Relaxed surfaces of Cu3I2Cl (Cc)

Miller indices refer to the conventional cell with roughly a = 7.0 Å, b = 12.2 Å, c = 7.0 Å, beta = 109.4°. A slab's termination, or an adsorbate's site, needn't be the most stable one. Unless it was free, the lattice is the bulk crystal's, which may come from another functional.

A (010) slab (4 Cl, 12 Cu and 8 I atoms), relaxed in r2SCAN+rVV10 with the first 8 atoms held:
24
Lattice="7.0832 0 0 -2.4198 6.6612 0 0 0 24.7284" pbc="T T F"
I 2.326 3.322 11.336
Cu 2.456 5.904 11.319
Cl 7.078 0.008 11.416
Cu -0.069 2.354 11.502
Cu -1.279 5.685 13.227
Cl 5.868 3.339 13.312
Cu 3.666 2.574 13.409
I 1.116 6.653 13.392
I 0.068 0.05 7.01
Cl 2.367 3.463 7.225
Cu 0.656 2.272 8.06
Cu 3.008 5.391 8.33
Cu 3.321 2.583 9.073
Cu -1.662 5.92 9.329
I 1.004 6.655 9.297
I 5.832 3.314 9.397
I 4.622 6.645 15.331
Cu -0.452 2.589 15.4
I 2.214 3.325 15.431
Cu 2.111 5.914 15.655
Cu 4.217 2.06 16.398
Cu -0.554 5.603 16.669
Cl 3.577 0.133 17.503
I -1.142 3.381 17.718

A (010) slab with CO added as an adsorbate (1 C, 4 Cl, 12 Cu, 8 I and 1 O atoms), relaxed in r2SCAN+rVV10 with the first 16 atoms held:
26
Lattice="7.0832 0 0 -2.4198 6.6612 0 0 0 24.7284" pbc="T T F"
I 0.068 0.05 5.76
Cl 2.367 3.463 5.975
Cu 0.656 2.272 6.81
Cu 3.008 5.391 7.08
Cu 3.321 2.583 7.823
I 1.004 6.655 8.047
I 5.832 3.314 8.147
Cu -1.662 5.92 8.079
I 2.326 3.322 10.086
Cu 2.456 5.904 10.069
Cl 7.078 0.008 10.166
Cu -0.069 2.354 10.252
Cu -1.279 5.685 11.977
Cl 5.868 3.339 12.062
I 1.116 6.653 12.142
Cu 3.666 2.574 12.159
Cu -0.455 2.534 14.127
I -2.404 6.639 14.094
I 2.205 3.364 14.181
Cu 2.207 6.007 14.394
Cu 4.177 1.989 15.1
Cl 3.473 0.056 16.202
Cu -1.188 6.039 16.347
I -1.181 3.381 16.407
C -2.099 6.656 17.794
O 6.801 0.301 18.703
